Relaxed structures: Mn4Co8Sn3Si

In Mn4Co8Sn3Si, every Mn atom was replaced by Ti, Cr or Cu. Each began in the structure of Mn4Co8Sn3Si, and the atoms and the lattice relaxed within its symmetry.

Mn4Co8Sn3Si (R-3m), spin-polarized, relaxed in PBEsol:
{"group": "R-3m", "cell": {"a": 4.11, "c": 40.443}, "sites": [["Co", "6c", 0, 0, 0.0635], ["Co", "6c", 0, 0, 0.1847], ["Co", "6c", 0, 0, 0.3118], ["Co", "6c", 0, 0, 0.4423], ["Mn", "6c", 0, 0, 0.1268], ["Mn", "6c", 0, 0, 0.376], ["Si", "3b", 0, 0, 0.5], ["Sn", "3a", 0, 0, 0], ["Sn", "6c", 0, 0, 0.2482]]}

Ti4Co8Sn3Si (R-3m), spin-polarized, relaxed in r2SCAN:
{"group": "R-3m", "cell": {"a": 4.22, "c": 41.502}, "sites": [["Co", "6c", 0, 0, 0.0633], ["Co", "6c", 0, 0, 0.1849], ["Co", "6c", 0, 0, 0.3118], ["Co", "6c", 0, 0, 0.4418], ["Si", "3b", 0, 0, 0.5], ["Sn", "3a", 0, 0, 0], ["Sn", "6c", 0, 0, 0.2484], ["Ti", "6c", 0, 0, 0.1273], ["Ti", "6c", 0, 0, 0.3759]]}

Cr4Co8Sn3Si (R-3m), spin-polarized, relaxed in r2SCAN:
{"group": "R-3m", "cell": {"a": 4.138, "c": 40.706}, "sites": [["Co", "6c", 0, 0, 0.0635], ["Co", "6c", 0, 0, 0.1848], ["Co", "6c", 0, 0, 0.3117], ["Co", "6c", 0, 0, 0.4421], ["Cr", "6c", 0, 0, 0.127], ["Cr", "6c", 0, 0, 0.3759], ["Si", "3b", 0, 0, 0.5], ["Sn", "3a", 0, 0, 0], ["Sn", "6c", 0, 0, 0.2483]]}

Cu4Co8Sn3Si (R-3m), spin-polarized, relaxed in r2SCAN (doubtful):
{"group": "R-3m", "cell": {"a": 4.115, "c": 40.649}, "sites": [["Co", "6c", 0, 0, 0.0629], ["Co", "6c", 0, 0, 0.1841], ["Co", "6c", 0, 0, 0.3114], ["Co", "6c", 0, 0, 0.4436], ["Cu", "6c", 0, 0, 0.1258], ["Cu", "6c", 0, 0, 0.3763], ["Si", "3b", 0, 0, 0.5], ["Sn", "3a", 0, 0, 0], ["Sn", "6c", 0, 0, 0.2481]]}

Ti4Co8Sn3Si (R-3m), held on the lattice of Mn4Co8Sn3Si, spin-polarized, relaxed in PBEsol:
{"group": "R-3m", "cell": {"a": 4.11, "c": 40.444}, "sites": [["Co", "6c", 0, 0, 0.0632], ["Co", "6c", 0, 0, 0.1848], ["Co", "6c", 0, 0, 0.3118], ["Co", "6c", 0, 0, 0.442], ["Si", "3b", 0, 0, 0.5], ["Sn", "3a", 0, 0, 0], ["Sn", "6c", 0, 0, 0.2484], ["Ti", "6c", 0, 0, 0.127], ["Ti", "6c", 0, 0, 0.3759]]}

Ti4Co8Sn3Si (R-3m), held on the lattice of Mn4Co8Sn3Si, spin-polarized, relaxed in r2SCAN:
{"group": "R-3m", "cell": {"a": 4.141, "c": 40.708}, "sites": [["Co", "6c", 0, 0, 0.0633], ["Co", "6c", 0, 0, 0.185], ["Co", "6c", 0, 0, 0.3119], ["Co", "6c", 0, 0, 0.4416], ["Si", "3b", 0, 0, 0.5], ["Sn", "3a", 0, 0, 0], ["Sn", "6c", 0, 0, 0.2484], ["Ti", "6c", 0, 0, 0.1271], ["Ti", "6c", 0, 0, 0.3759]]}
